Relaxed structures from a DFT study of gaseous Pt(MeCp)Me2; name: dimethyl(methylcyclopentadienyl)platinum

They can include metastable forms and fragments. An ion may have rearranged or come apart. Learned potentials proposed many of the starting structures.

The neutral form of Pt(MeCp)Me2 (8 C, 13 H and 1 Pt atoms, doublet), relaxed in ωB97X-D3(BJ):
22
pbc="F F F"
Pt 0.679 0.175 -0.094
C -0.848 -1.386 -0.828
C -1.575 -0.398 -0.086
C -2.367 -0.631 1.164
C -1.417 0.851 -0.772
C -0.627 0.631 -1.931
C -0.272 -0.761 -1.966
H -0.767 -2.44 -0.564
H -3.409 -0.892 0.917
H -2.382 0.27 1.794
H -1.94 -1.457 1.752
H -1.847 1.802 -0.457
H -0.331 1.383 -2.661
H 0.337 -1.245 -2.728
C 2.275 -0.877 0.635
H 2.336 -0.783 1.732
H 3.218 -0.49 0.218
H 2.188 -1.945 0.377
C 1.561 1.817 0.749
H 1.584 1.714 1.847
H 1.004 2.733 0.494
H 2.602 1.93 0.406

The cation of Pt(MeCp)Me2 (8 C, 13 H and 1 Pt atoms, charge +1, singlet), relaxed in ωB97X-D3(BJ):
22
pbc="F F F"
Pt 0.704 0.182 -0.268
C -0.768 -1.397 -0.96
C -1.308 -0.328 -0.103
C -1.963 -0.519 1.221
C -1.346 0.899 -0.915
C -0.669 0.632 -2.094
C -0.308 -0.798 -2.122
H -0.661 -2.442 -0.669
H -3.02 -0.783 1.05
H -1.931 0.404 1.816
H -1.491 -1.336 1.783
H -1.743 1.859 -0.585
H -0.427 1.351 -2.878
H 0.238 -1.288 -2.929
C 2.025 -0.93 0.8
H 2.111 -0.646 1.855
H 2.994 -0.728 0.304
H 1.793 -2 0.708
C 1.334 1.749 0.864
H 1.417 1.522 1.934
H 0.676 2.615 0.708
H 2.344 1.983 0.481

The anion of Pt(MeCp)Me2 (8 C, 13 H and 1 Pt atoms, charge -1, singlet), relaxed in ωB97X-D3(BJ):
22
pbc="F F F"
Pt -0.452 -0.399 0.332
C 0.023 1.016 -1.516
C 0.961 1.099 -0.437
C 1.179 2.277 0.475
C 1.753 -0.092 -0.498
C 1.455 -0.765 -1.747
C 0.41 -0.096 -2.362
H -0.692 1.799 -1.782
H 0.233 2.809 0.661
H 1.575 1.95 1.449
H 1.897 2.996 0.035
H 2.601 -0.311 0.156
H 1.9 -1.708 -2.077
H -0.118 -0.416 -3.264
C -2.477 -0.498 0.584
H -2.776 -0.348 1.639
H -2.873 -1.485 0.271
H -2.993 0.272 -0.022
C -0.41 -1.816 1.804
H -0.754 -1.401 2.771
H 0.618 -2.2 1.954
H -1.06 -2.683 1.573
